Relaxed structures: Fm-3m CsF(110) on Pmn21 Te2SO7(010)

5 cells of CsF(110) on 3 of Te2SO7(010), with [1-11] along [101]; the film is strained by +1.0% and −3.7% in the plane and +2.1% along its normal. The learned potential PET-MAD placed the film on the substrate, for up to three pairs of terminations. DFT then relaxed up to 6 Å on each side of the interface, with the rest of the substrate held and the rest of the film rigid, and the same atoms of each slab alone.

The strained slab of Fm-3m CsF(110) alone (45 Cs and 45 F atoms), relaxed in r2SCAN+rVV10:
90
Lattice="4.5979 8.8242 0 -9.1958 8.8242 0 0 0 30.72" pbc="T T F"
Cs -0.936 2.527 6.787
Cs -3.692 7.812 6.791
Cs -0.012 9.573 6.783
Cs -6.448 13.102 6.785
Cs -2.77 14.868 6.783
F -2.309 5.173 6.942
F 1.373 6.926 6.933
F -8.743 8.7 6.929
F -5.063 10.464 6.937
F -1.383 12.225 6.932
F 0.907 3.401 8.785
F -5.533 6.928 8.786
F -1.849 8.697 8.786
F 1.825 10.458 8.784
F -4.609 13.989 8.783
Cs -4.149 4.282 8.917
Cs -0.464 6.052 8.916
Cs 3.214 7.815 8.906
Cs -6.908 9.579 8.91
Cs -3.224 11.346 8.914
Cs -0.933 2.519 11.061
F -2.309 5.168 11.117
F 1.373 6.933 11.116
Cs -3.689 7.814 11.058
F -8.747 8.699 11.116
Cs -0.01 9.577 11.062
F -5.068 10.461 11.114
F -1.39 12.227 11.119
Cs -6.448 13.106 11.059
Cs -2.772 14.876 11.063
F 0.909 3.403 13.227
Cs -4.149 4.285 13.227
Cs -0.471 6.05 13.227
F -5.528 6.932 13.227
Cs 3.208 7.815 13.227
F -1.85 8.697 13.227
Cs -6.908 9.58 13.227
F 1.828 10.462 13.227
Cs -3.229 11.344 13.227
F -4.609 13.992 13.227
Cs -0.931 2.52 15.376
F -2.31 5.168 15.376
F 1.368 6.932 15.376
Cs -3.689 7.815 15.376
F -8.747 8.697 15.376
Cs -0.011 9.58 15.376
F -5.069 10.462 15.376
F -1.39 12.227 15.376
Cs -6.448 13.109 15.376
Cs -2.77 14.874 15.376
F 0.909 3.403 17.525
Cs -4.149 4.285 17.525
Cs -0.471 6.05 17.525
F -5.528 6.932 17.525
Cs 3.208 7.815 17.525
F -1.85 8.697 17.525
Cs -6.908 9.58 17.525
F 1.828 10.462 17.525
Cs -3.229 11.344 17.525
F -4.609 13.992 17.525
F -2.307 5.175 19.646
F 1.372 6.94 19.646
F -8.744 8.705 19.646
F -5.065 10.469 19.646
F -1.387 12.234 19.646
Cs -0.945 2.518 19.705
Cs -3.704 7.813 19.705
Cs -0.026 9.577 19.705
Cs -6.463 13.107 19.705
Cs -2.785 14.872 19.705
Cs -4.137 4.292 21.84
Cs -0.458 6.056 21.84
Cs 3.22 7.821 21.84
Cs -6.895 9.586 21.84
Cs -3.217 11.351 21.84
F 0.899 3.403 21.989
F -5.538 6.933 21.989
F -1.86 8.698 21.989
F 1.818 10.463 21.989
F -4.619 13.992 21.989
F -2.292 5.17 23.814
F 1.386 6.935 23.814
F -8.729 8.7 23.814
F -5.051 10.464 23.814
F -1.372 12.229 23.814
Cs -0.934 2.516 24.005
Cs -3.693 7.811 24.005
Cs -0.015 9.575 24.005
Cs -6.452 13.105 24.005
Cs -2.773 14.87 24.005
